Relaxed surfaces of In4As3P (P-43m)

Miller indices refer to the conventional cell with roughly a = 6.1 Å. A slab's termination, or an adsorbate's site, needn't be the most stable one. Unless it was free, the lattice is the bulk crystal's, which may come from another functional.

A (311) slab (18 As, 24 In and 6 P atoms), relaxed in r2SCAN+rVV10 with the first 16 atoms held:
48
Lattice="8.5305 0 0 4.2652 14.1462 0 0 0 23.91" pbc="T T F"
As 4.265 2.572 10.807
P 8.53 2.572 10.807
As 6.398 9.645 10.807
As 10.663 9.645 10.807
In 4.265 5.165 11.226
In 8.53 5.103 11.255
In 6.432 12.227 11.284
In 10.629 12.227 11.284
As 2.133 5.787 12.626
As 6.398 5.787 12.626
As 4.265 12.86 12.626
P 8.53 12.86 12.626
In 8.53 1.307 13.044
In 4.265 1.245 13.074
In 6.364 8.369 13.103
In 10.697 8.369 13.103
As 3.02 3.14 7.002
As 5.515 3.122 7.016
As 5.293 10.155 6.987
P 7.658 10.209 7.111
In 2.295 5.406 8.023
In 6.231 5.389 8.043
In 4.401 12.369 8.037
In 8.388 12.416 8.047
As 8.531 6.384 8.855
As 10.67 13.447 8.854
P 4.259 6.606 9.042
As 6.378 13.704 9.041
In 8.475 9.08 9.341
In 4.318 9.167 9.348
In 6.383 2.021 9.367
In 2.134 2.179 9.39
As 6.419 1.917 14.436
As 2.105 2.027 14.406
As 8.56 9.019 14.429
P 4.244 9.094 14.376
In 6.354 4.48 15.041
In 8.514 11.591 14.967
In 4.253 11.658 15.022
In 2.077 4.651 15.056
In 4.912 7.401 16.147
In 2.79 0.262 16.212
In 7.751 7.301 16.249
In 5.639 0.214 16.293
P 8.488 4.94 16.418
As 10.658 11.918 16.523
As 6.375 11.953 16.519
As 4.199 4.969 16.555

A (210) slab (12 As, 16 In and 4 P atoms), relaxed in r2SCAN+rVV10 with the first 12 atoms held:
32
Lattice="6.032 0 0 0 13.4879 0 0 0 25.1303" pbc="T T F"
In 4.548 8.799 10.553
As 3.016 4.046 11.216
P 0 10.79 11.216
In 1.484 6.059 11.923
In 4.548 12.781 11.88
As 0 1.349 12.565
As 3.016 8.093 12.565
In 1.484 10.127 13.207
In 4.548 3.404 13.25
P 0 5.395 13.914
As 3.016 12.139 13.914
In 4.548 7.386 14.578
In 1.044 8.527 7.29
As 5.359 11.423 7.399
P 0.122 2.606 8.329
As 3.567 9.873 8.284
In 4.908 0.38 8.38
In 1.464 11.352 9.198
In 4.969 4.507 9.525
As 0.163 6.825 9.714
As 2.865 13.472 9.911
In 1.439 2.073 10.474
In 1.555 0.732 14.637
As 5.922 9.473 15.235
As 3.196 2.687 15.466
In 1.91 4.986 15.559
In 4.544 11.604 15.963
As 3.216 6.86 16.847
In 1.965 9.187 16.76
P 0.57 13.04 16.759
As 2.294 11.677 17.726
In 4.319 0.964 17.888

A (100) slab with H added as an adsorbate (12 As, 1 H, 16 In and 4 P atoms, net moment 0.7 μB), relaxed in RPBE with the first 22 atoms held:
33
Lattice="6.1952 0 0 0 12.3904 0 0 0 26.7304" pbc="T T F"
As 0.634 9.94 5.876
As 2.456 11.701 5.871
In 4.672 4.872 6.887
In 4.672 10.862 7.398
In 1.794 0.97 7.835
In 1.231 8.252 7.854
As 3.126 3.102 8.774
P 0.003 6.228 8.915
As 3.283 9.288 9.148
P 6.033 12.35 9.146
In 1.55 4.648 10.393
In 4.557 1.602 10.54
In 4.77 7.62 10.632
In 1.512 10.838 10.586
As 6.187 3.111 12.031
As 3.095 6.149 12.089
As 3.1 12.344 12.142
As 0.008 9.306 12.199
In 1.425 1.424 13.599
In 4.684 4.643 13.645
In 1.638 7.797 13.69
In 4.645 10.844 13.837
P 0.059 6.229 15.039
As 3.039 3.028 15.115
P 0.021 12.375 15.363
As 3.119 9.234 15.462
In 1.279 4.494 16.455
In 4.956 1.914 16.569
In 4.966 7.647 16.832
In 0.801 10.088 16.843
H 3.175 5.162 17.697
As 5.882 3.663 18.45
As 4.318 5.61 18.693
